Relaxed structures: SrYPt2P2

In SrYPt2P2, one P atom in 8 was replaced by S, As or Se. All runs used one cell of 24 atoms, in which the atoms and the lattice relaxed.

SrYPt2P2 (P-3m1), relaxed in BEEF-vdW (VASP):
{"group": "P-3m1", "cell": {"a": 4.161, "c": 8.352}, "sites": [["P", "2d", "1/3", "2/3", 0.7312], ["Pt", "2d", "1/3", "2/3", 0.2706], ["Sr", "1a", 0, 0, 0], ["Y", "1b", 0, 0, 0.5]]}

SrYPt2P2 (P-3m1), relaxed in PBEsol+D3(BJ)-ATM (our DFT code):
{"group": "P-3m1", "cell": {"a": 4.063, "c": 8.128}, "sites": [["P", "2d", "1/3", "2/3", 0.2671], ["Pt", "2d", "1/3", "2/3", 0.7318], ["Sr", "1a", 0, 0, 0], ["Y", "1b", 0, 0, 0.5]]}

SrYPt2P2 (P-3m1), relaxed in r2SCAN+SOC (our DFT code):
{"group": "P-3m1", "cell": {"a": 4.104, "c": 8.409}, "sites": [["P", "2d", "1/3", "2/3", 0.7359], ["Pt", "2d", "1/3", "2/3", 0.272], ["Sr", "1a", 0, 0, 0], ["Y", "1b", 0, 0, 0.5]]}

SrYPt2P2 (P-3m1), relaxed in HSE06 (our DFT code):
{"group": "P-3m1", "cell": {"a": 4.11, "c": 8.361}, "sites": [["P", "2d", "1/3", "2/3", 0.7329], ["Pt", "2d", "1/3", "2/3", 0.2708], ["Sr", "1a", 0, 0, 0], ["Y", "1b", 0, 0, 0.5]]}

S substituting for P in SrYPt2P2 (P-3m1), 1 in 8, relaxed in r2SCAN (our DFT code):
{"group": "P3m1", "cell": {"a": 8.268, "c": 8.286}, "sites": [["P", "1c", "2/3", "1/3", 0.2644], ["P", "3d", 0.1664, 0.3328, 0.2651], ["P", "3d", 0.5011, 0.0023, 0.7377], ["Pt", "1a", 0, 0, 0.2748], ["Pt", "1c", "2/3", "1/3", 0.7262], ["Pt", "3d", 0.1719, 0.3438, 0.7248], ["Pt", "3d", 0.5003, 0.0005, 0.2714], ["S", "1a", 0, 0, 0.7406], ["Sr", "1b", "1/3", "2/3", 0.0009], ["Sr", "3d", 0.3336, 0.1668, 0.9995], ["Y", "1b", "1/3", "2/3", 0.4989], ["Y", "3d", 0.3352, 0.1676, 0.4996]]}

S substituting for P in SrYPt2P2 (P-3m1), 1 in 8, relaxed in PBEsol (VASP):
{"group": "P3m1", "cell": {"a": 8.209, "c": 8.205}, "sites": [["P", "1c", "2/3", "1/3", 0.2666], ["P", "3d", 0.1664, 0.3329, 0.2678], ["P", "3d", 0.5008, 0.0016, 0.7367], ["Pt", "1a", 0, 0, 0.273], ["Pt", "1c", "2/3", "1/3", 0.7263], ["Pt", "3d", 0.1705, 0.3411, 0.725], ["Pt", "3d", 0.5002, 0.0004, 0.27], ["S", "1a", 0, 0, 0.7392], ["Sr", "1b", "1/3", "2/3", 0.0005], ["Sr", "3d", 0.3336, 0.1668, 0.9994], ["Y", "1b", "1/3", "2/3", 0.4988], ["Y", "3d", 0.3353, 0.1676, 0.4997]]}

S substituting for P in SrYPt2P2 (P-3m1), 1 in 8, relaxed in BEEF-vdW (VASP):
{"group": "P3m1", "cell": {"a": 8.368, "c": 8.258}, "sites": [["P", "1c", "2/3", "1/3", 0.2675], ["P", "3d", 0.1663, 0.3326, 0.2679], ["P", "3d", 0.5014, 0.0027, 0.7354], ["Pt", "1a", 0, 0, 0.2743], ["Pt", "1c", "2/3", "1/3", 0.7269], ["Pt", "3d", 0.1727, 0.3453, 0.7244], ["Pt", "3d", 0.5002, 0.0004, 0.2711], ["S", "1a", 0, 0, 0.7382], ["Sr", "1b", "1/3", "2/3", 0.0008], ["Sr", "3d", 0.334, 0.167, 0.9998], ["Y", "1b", "1/3", "2/3", 0.4982], ["Y", "3d", 0.3362, 0.1681, 0.4995]]}

S substituting for P in SrYPt2P2 (P-3m1), 1 in 8, relaxed in PBEsol+D3(BJ)-ATM (our DFT code):
{"group": "P3m1", "cell": {"a": 8.158, "c": 8.03}, "sites": [["P", "1c", "2/3", "1/3", 0.2666], ["P", "3d", 0.1665, 0.3329, 0.2684], ["P", "3d", 0.5007, 0.0015, 0.7381], ["Pt", "1a", 0, 0, 0.2704], ["Pt", "1c", "2/3", "1/3", 0.7279], ["Pt", "3d", 0.1699, 0.3397, 0.7262], ["Pt", "3d", 0.5002, 0.0003, 0.2671], ["S", "1a", 0, 0, 0.7405], ["Sr", "1b", "1/3", "2/3", 0.0001], ["Sr", "3d", 0.333, 0.1665, 0.9991], ["Y", "1b", "1/3", "2/3", 0.4987], ["Y", "3d", 0.3354, 0.1677, 0.4998]]}

S substituting for P in SrYPt2P2 (P-3m1), 1 in 8, relaxed in r2SCAN+SOC (our DFT code):
{"group": "P3m1", "cell": {"a": 8.247, "c": 8.312}, "sites": [["P", "1c", "2/3", "1/3", 0.2638], ["P", "3d", 0.1664, 0.3329, 0.2641], ["P", "3d", 0.501, 0.0021, 0.7382], ["Pt", "1a", 0, 0, 0.2752], ["Pt", "1c", "2/3", "1/3", 0.7258], ["Pt", "3d", 0.1716, 0.3432, 0.7244], ["Pt", "3d", 0.5003, 0.0006, 0.2715], ["S", "1a", 0, 0, 0.7421], ["Sr", "1b", "1/3", "2/3", 0.0004], ["Sr", "3d", 0.3335, 0.1668, 0.999], ["Y", "1b", "1/3", "2/3", 0.4997], ["Y", "3d", 0.335, 0.1675, 0.5004]]}

S substituting for P in SrYPt2P2 (P-3m1), 1 in 8, relaxed in HSE06 (our DFT code):
{"group": "P3m1", "cell": {"a": 8.262, "c": 8.249}, "sites": [["P", "1c", "2/3", "1/3", 0.2662], ["P", "3d", 0.1664, 0.3328, 0.2672], ["P", "3d", 0.5009, 0.0017, 0.7349], ["Pt", "1a", 0, 0, 0.2744], ["Pt", "1c", "2/3", "1/3", 0.7272], ["Pt", "3d", 0.1707, 0.3414, 0.7256], ["Pt", "3d", 0.5002, 0.0003, 0.271], ["S", "1a", 0, 0, 0.7384], ["Sr", "1b", "1/3", "2/3", 0.0003], ["Sr", "3d", 0.3342, 0.1671, 0.9995], ["Y", "1b", "1/3", "2/3", 0.4994], ["Y", "3d", 0.336, 0.168, 0.4997]]}

As substituting for P in SrYPt2P2 (P-3m1), 1 in 8, relaxed in r2SCAN (our DFT code):
{"group": "P3m1", "cell": {"a": 8.266, "c": 8.392}, "sites": [["As", "1a", 0, 0, 0.739], ["P", "1c", "2/3", "1/3", 0.2665], ["P", "3d", 0.1665, 0.333, 0.2649], ["P", "3d", 0.5015, 0.0031, 0.735], ["Pt", "1a", 0, 0, 0.2722], ["Pt", "1c", "2/3", "1/3", 0.7286], ["Pt", "3d", 0.1732, 0.3463, 0.727], ["Pt", "3d", 0.5001, 0.0002, 0.2712], ["Sr", "1b", "1/3", "2/3", 0.0014], ["Sr", "3d", 0.3347, 0.1674, 0.0014], ["Y", "1b", "1/3", "2/3", 0.4969], ["Y", "3d", 0.3345, 0.1673, 0.499]]}

As substituting for P in SrYPt2P2 (P-3m1), 1 in 8, relaxed in PBEsol (VASP):
{"group": "P3m1", "cell": {"a": 8.217, "c": 8.292}, "sites": [["As", "1a", 0, 0, 0.7379], ["P", "1c", "2/3", "1/3", 0.2682], ["P", "3d", 0.1665, 0.333, 0.2669], ["P", "3d", 0.5016, 0.0032, 0.7332], ["Pt", "1a", 0, 0, 0.2716], ["Pt", "1c", "2/3", "1/3", 0.7289], ["Pt", "3d", 0.1731, 0.3463, 0.7277], ["Pt", "3d", 0.5001, 0.0001, 0.2705], ["Sr", "1b", "1/3", "2/3", 0.0015], ["Sr", "3d", 0.3348, 0.1674, 0.0014], ["Y", "1b", "1/3", "2/3", 0.4965], ["Y", "3d", 0.3346, 0.1673, 0.4988]]}

As substituting for P in SrYPt2P2 (P-3m1), 1 in 8, relaxed in BEEF-vdW (VASP):
{"group": "P3m1", "cell": {"a": 8.366, "c": 8.358}, "sites": [["As", "1a", 0, 0, 0.7363], ["P", "1c", "2/3", "1/3", 0.2691], ["P", "3d", 0.1664, 0.3328, 0.2679], ["P", "3d", 0.5019, 0.0038, 0.7314], ["Pt", "1a", 0, 0, 0.2725], ["Pt", "1c", "2/3", "1/3", 0.7293], ["Pt", "3d", 0.1738, 0.3476, 0.7278], ["Pt", "3d", 0.5001, 0.0001, 0.2708], ["Sr", "1b", "1/3", "2/3", 0.002], ["Sr", "3d", 0.3348, 0.1674, 0.0017], ["Y", "1b", "1/3", "2/3", 0.4958], ["Y", "3d", 0.3353, 0.1677, 0.4987]]}

As substituting for P in SrYPt2P2 (P-3m1), 1 in 8, relaxed in PBEsol+D3(BJ)-ATM (our DFT code):
{"group": "P3m1", "cell": {"a": 8.164, "c": 8.123}, "sites": [["As", "1a", 0, 0, 0.7392], ["P", "1c", "2/3", "1/3", 0.2679], ["P", "3d", 0.1665, 0.3329, 0.2666], ["P", "3d", 0.5017, 0.0033, 0.7334], ["Pt", "1a", 0, 0, 0.2693], ["Pt", "1c", "2/3", "1/3", 0.7308], ["Pt", "3d", 0.1729, 0.3457, 0.73], ["Pt", "3d", 0.5001, 0.0002, 0.2681], ["Sr", "1b", "1/3", "2/3", 0.0016], ["Sr", "3d", 0.335, 0.1675, 0.0014], ["Y", "1b", "1/3", "2/3", 0.4963], ["Y", "3d", 0.3344, 0.1672, 0.4988]]}

As substituting for P in SrYPt2P2 (P-3m1), 1 in 8, relaxed in r2SCAN+SOC (our DFT code):
{"group": "P3m1", "cell": {"a": 8.246, "c": 8.413}, "sites": [["As", "1a", 0, 0, 0.74], ["P", "1c", "2/3", "1/3", 0.2652], ["P", "3d", 0.1665, 0.3329, 0.2635], ["P", "3d", 0.5017, 0.0033, 0.7369], ["Pt", "1a", 0, 0, 0.273], ["Pt", "1c", "2/3", "1/3", 0.7275], ["Pt", "3d", 0.1732, 0.3464, 0.726], ["Pt", "3d", 0.5001, 0.0001, 0.272], ["Sr", "1b", "1/3", "2/3", 0.0017], ["Sr", "3d", 0.3348, 0.1674, 0.0016], ["Y", "1b", "1/3", "2/3", 0.4963], ["Y", "3d", 0.3345, 0.1672, 0.4987]]}

As substituting for P in SrYPt2P2 (P-3m1), 1 in 8, relaxed in HSE06 (our DFT code):
{"group": "P3m1", "cell": {"a": 8.259, "c": 8.363}, "sites": [["As", "1a", 0, 0, 0.7374], ["P", "1c", "2/3", "1/3", 0.2677], ["P", "3d", 0.1665, 0.333, 0.2667], ["P", "3d", 0.5013, 0.0026, 0.7328], ["Pt", "1a", 0, 0, 0.2721], ["Pt", "1c", "2/3", "1/3", 0.7289], ["Pt", "3d", 0.1726, 0.3452, 0.7278], ["Pt", "3d", 0.5, 0.0001, 0.2708], ["Sr", "1b", "1/3", "2/3", 0.0011], ["Sr", "3d", 0.3349, 0.1674, 0.0013], ["Y", "1b", "1/3", "2/3", 0.4974], ["Y", "3d", 0.3349, 0.1675, 0.4991]]}

Se substituting for P in SrYPt2P2 (P-3m1), 1 in 8, relaxed in r2SCAN (our DFT code):
{"group": "P3m1", "cell": {"a": 8.305, "c": 8.306}, "sites": [["P", "1c", "2/3", "1/3", 0.2652], ["P", "3d", 0.1662, 0.3323, 0.2644], ["P", "3d", 0.502, 0.0039, 0.738], ["Pt", "1a", 0, 0, 0.2756], ["Pt", "1c", "2/3", "1/3", 0.7258], ["Pt", "3d", 0.1765, 0.353, 0.7233], ["Pt", "3d", 0.5002, 0.0004, 0.2718], ["Se", "1a", 0, 0, 0.7436], ["Sr", "1b", "1/3", "2/3", 0.0021], ["Sr", "3d", 0.3363, 0.1682, 0.002], ["Y", "1b", "1/3", "2/3", 0.4961], ["Y", "3d", 0.3369, 0.1684, 0.4978]]}

Se substituting for P in SrYPt2P2 (P-3m1), 1 in 8, relaxed in PBEsol (VASP):
{"group": "P3m1", "cell": {"a": 8.248, "c": 8.221}, "sites": [["P", "1c", "2/3", "1/3", 0.2674], ["P", "3d", 0.1662, 0.3324, 0.267], ["P", "3d", 0.5018, 0.0037, 0.7371], ["Pt", "1a", 0, 0, 0.2739], ["Pt", "1c", "2/3", "1/3", 0.7258], ["Pt", "3d", 0.1757, 0.3513, 0.7233], ["Pt", "3d", 0.5001, 0.0003, 0.2704], ["Se", "1a", 0, 0, 0.7427], ["Sr", "1b", "1/3", "2/3", 0.0018], ["Sr", "3d", 0.3363, 0.1681, 0.0018], ["Y", "1b", "1/3", "2/3", 0.4957], ["Y", "3d", 0.3368, 0.1684, 0.4979]]}

Se substituting for P in SrYPt2P2 (P-3m1), 1 in 8, relaxed in BEEF-vdW (VASP):
{"group": "P3m1", "cell": {"a": 8.407, "c": 8.279}, "sites": [["P", "1c", "2/3", "1/3", 0.2679], ["P", "3d", 0.166, 0.332, 0.267], ["P", "3d", 0.5023, 0.0046, 0.7357], ["Pt", "1a", 0, 0, 0.2755], ["Pt", "1c", "2/3", "1/3", 0.7267], ["Pt", "3d", 0.1774, 0.3548, 0.7229], ["Pt", "3d", 0.5001, 0.0002, 0.2716], ["Se", "1a", 0, 0, 0.7411], ["Sr", "1b", "1/3", "2/3", 0.0022], ["Sr", "3d", 0.3368, 0.1684, 0.0024], ["Y", "1b", "1/3", "2/3", 0.4947], ["Y", "3d", 0.3382, 0.1691, 0.4976]]}

Se substituting for P in SrYPt2P2 (P-3m1), 1 in 8, relaxed in PBEsol+D3(BJ)-ATM (our DFT code):
{"group": "P3m1", "cell": {"a": 8.197, "c": 8.044}, "sites": [["P", "1c", "2/3", "1/3", 0.2678], ["P", "3d", 0.1662, 0.3324, 0.2675], ["P", "3d", 0.5017, 0.0034, 0.7392], ["Pt", "1a", 0, 0, 0.2709], ["Pt", "1c", "2/3", "1/3", 0.7268], ["Pt", "3d", 0.1749, 0.3498, 0.7243], ["Pt", "3d", 0.5001, 0.0003, 0.2673], ["Se", "1a", 0, 0, 0.7442], ["Sr", "1b", "1/3", "2/3", 0.0014], ["Sr", "3d", 0.336, 0.168, 0.0013], ["Y", "1b", "1/3", "2/3", 0.4955], ["Y", "3d", 0.3368, 0.1684, 0.4982]]}

Se substituting for P in SrYPt2P2 (P-3m1), 1 in 8, relaxed in r2SCAN+SOC (our DFT code):
{"group": "P3m1", "cell": {"a": 8.283, "c": 8.333}, "sites": [["P", "1c", "2/3", "1/3", 0.2646], ["P", "3d", 0.1662, 0.3324, 0.2635], ["P", "3d", 0.5018, 0.0037, 0.7385], ["Pt", "1a", 0, 0, 0.2759], ["Pt", "1c", "2/3", "1/3", 0.7255], ["Pt", "3d", 0.1762, 0.3524, 0.723], ["Pt", "3d", 0.5002, 0.0004, 0.2718], ["Se", "1a", 0, 0, 0.7452], ["Sr", "1b", "1/3", "2/3", 0.0017], ["Sr", "3d", 0.3364, 0.1682, 0.0017], ["Y", "1b", "1/3", "2/3", 0.4968], ["Y", "3d", 0.3366, 0.1683, 0.4983]]}

Se substituting for P in SrYPt2P2 (P-3m1), 1 in 8, relaxed in HSE06 (our DFT code):
{"group": "P3m1", "cell": {"a": 8.3, "c": 8.268}, "sites": [["P", "1c", "2/3", "1/3", 0.2664], ["P", "3d", 0.1662, 0.3323, 0.2667], ["P", "3d", 0.5017, 0.0034, 0.7348], ["Pt", "1a", 0, 0, 0.2754], ["Pt", "1c", "2/3", "1/3", 0.727], ["Pt", "3d", 0.1753, 0.3506, 0.7244], ["Pt", "3d", 0.5001, 0.0002, 0.2714], ["Se", "1a", 0, 0, 0.7417], ["Sr", "1b", "1/3", "2/3", 0.0017], ["Sr", "3d", 0.3367, 0.1683, 0.0021], ["Y", "1b", "1/3", "2/3", 0.4966], ["Y", "3d", 0.3378, 0.1689, 0.4976]]}
